Relaxed crystal structures

Cs5CuO2Se (P4/mmm), relaxed in r2SCAN+rVV10:
{"group": "P4/mmm", "cell": {"a": 5.817, "c": 9.359}, "sites": [["Cs", "1a", 0, 0, 0], ["Cs", "4i", 0, 0.5, 0.2635], ["Cu", "1b", 0, 0, 0.5], ["O", "2g", 0, 0, 0.3098], ["Se", "1c", 0.5, 0.5, 0]]}

K3Cu8Se8 (P4/mmm), relaxed in r2SCAN+rVV10:
{"group": "P4/mmm", "cell": {"a": 5.38, "c": 14.301}, "sites": [["K", "1a", 0, 0, 0], ["K", "2e", 0, 0.5, 0.5], ["Cu", "8r", 0.2499, 0.2499, 0.2506], ["Se", "4i", 0, 0.5, 0.1461], ["Se", "2g", 0, 0, 0.3586], ["Se", "2h", 0.5, 0.5, 0.3583]]}

Na3Cu8Se8 (P4/mmm), relaxed in r2SCAN+rVV10:
{"group": "P4/mmm", "cell": {"a": 5.274, "c": 13.699}, "sites": [["Na", "1a", 0, 0, 0], ["Na", "2e", 0, 0.5, 0.5], ["Cu", "8r", 0.2502, 0.2502, 0.25], ["Se", "4i", 0, 0.5, 0.138], ["Se", "2g", 0, 0, 0.3661], ["Se", "2h", 0.5, 0.5, 0.3666]]}

Li3Cu8Se8 (P4/mmm), relaxed in r2SCAN+rVV10:
{"group": "P4/mmm", "cell": {"a": 5.2, "c": 13.404}, "sites": [["Li", "1a", 0, 0, 0], ["Li", "2e", 0, 0.5, 0.5], ["Cu", "8r", 0.2504, 0.2504, 0.2503], ["Se", "4i", 0, 0.5, 0.1333], ["Se", "2g", 0, 0, 0.3713], ["Se", "2h", 0.5, 0.5, 0.3726]]}

NaCu4Se4 (P4/mmm), relaxed in r2SCAN+rVV10:
{"group": "P4/mmm", "cell": {"a": 3.781, "c": 12.959}, "sites": [["Na", "1a", 0, 0, 0], ["Cu", "4i", 0, 0.5, 0.2569], ["Se", "2h", 0.5, 0.5, 0.1359], ["Se", "2g", 0, 0, 0.3702]]}

NaCu6Se2 (P4/mmm), relaxed in r2SCAN+rVV10:
{"group": "P4/mmm", "cell": {"a": 3.814, "c": 9.595}, "sites": [["Na", "1a", 0, 0, 0], ["Se", "2h", 0.5, 0.5, 0.1751], ["Cu", "4i", 0, 0.5, 0.333], ["Cu", "1b", 0, 0, 0.5], ["Cu", "1d", 0.5, 0.5, 0.5]]}

KCu4Sb2Se2 (P4/mmm), relaxed in r2SCAN+rVV10:
{"group": "P4/mmm", "cell": {"a": 4.158, "c": 10.753}, "sites": [["K", "1a", 0, 0, 0], ["Se", "2h", 0.5, 0.5, 0.1735], ["Cu", "4i", 0, 0.5, 0.3006], ["Sb", "1b", 0, 0, 0.5], ["Sb", "1d", 0.5, 0.5, 0.5]]}

Na3Cu8Se8 (P-3m1), relaxed in r2SCAN+rVV10:
{"group": "P-3m1", "cell": {"a": 7.72, "c": 7.239}, "sites": [["Na", "3e", 0.5, 0, 0], ["Se", "6i", 0.1657, 0.8343, 0.2669], ["Se", "2d", "1/3", "2/3", 0.7333], ["Cu", "6i", 0.1661, 0.8339, 0.6052], ["Cu", "2d", "1/3", "2/3", 0.392]]}

Na3Cu8Se8 (R-3m), relaxed in r2SCAN+rVV10:
{"group": "R-3m", "cell": {"a": 3.963, "c": 80.212}, "sites": [["Na", "3a", 0, 0, 0], ["Na", "6c", 0, 0, 0.0872], ["Se", "6c", 0, 0, 0.6901], ["Se", "6c", 0, 0, 0.3976], ["Se", "6c", 0, 0, 0.7782], ["Se", "6c", 0, 0, 0.4844], ["Cu", "6c", 0, 0, 0.367], ["Cu", "6c", 0, 0, 0.7208], ["Cu", "6c", 0, 0, 0.4512], ["Cu", "6c", 0, 0, 0.809]]}
